Relaxed structures from a DFT study of gaseous AsH2(OMe); name: methoxyarsine

They can include metastable forms and fragments. An ion may have rearranged or come apart. Learned potentials proposed many of the starting structures.

The neutral form of AsH2(OMe) (1 As, 1 C, 5 H and 1 O atoms, singlet), relaxed in ωB97X-D3(BJ):
8
pbc="F F F"
As 0.273 1.172 1.308
H 1.654 0.795 0.765
H 0.137 -0.199 1.976
C -0.397 -0.405 -0.832
O -0.667 0.812 -0.163
H -0.587 -1.268 -0.182
H -1.058 -0.46 -1.7
H 0.646 -0.448 -1.172

The cation of AsH2(OMe) (1 As, 1 C, 5 H and 1 O atoms, charge +1, doublet), relaxed in ωB97X-D3(BJ):
8
pbc="F F F"
As 0.168 0.86 1.336
H 1.65 0.76 1.059
H -0.142 0.314 2.7
C -0.307 -0.385 -1.105
O -0.623 -0.248 0.311
H -0.535 -1.421 -1.346
H -0.958 0.286 -1.664
H 0.746 -0.167 -1.292

The anion of AsH2(OMe) (1 As, 1 C, 5 H and 1 O atoms, charge -1, doublet), relaxed in ωB97X-D3(BJ):
8
pbc="F F F"
As 0.471 1.188 1.576
H 1.661 0.767 0.717
H 0.125 -0.253 1.944
C -0.446 -0.355 -0.853
O -0.758 0.84 -0.25
H -0.612 -1.239 -0.196
H -1.059 -0.525 -1.761
H 0.617 -0.424 -1.178
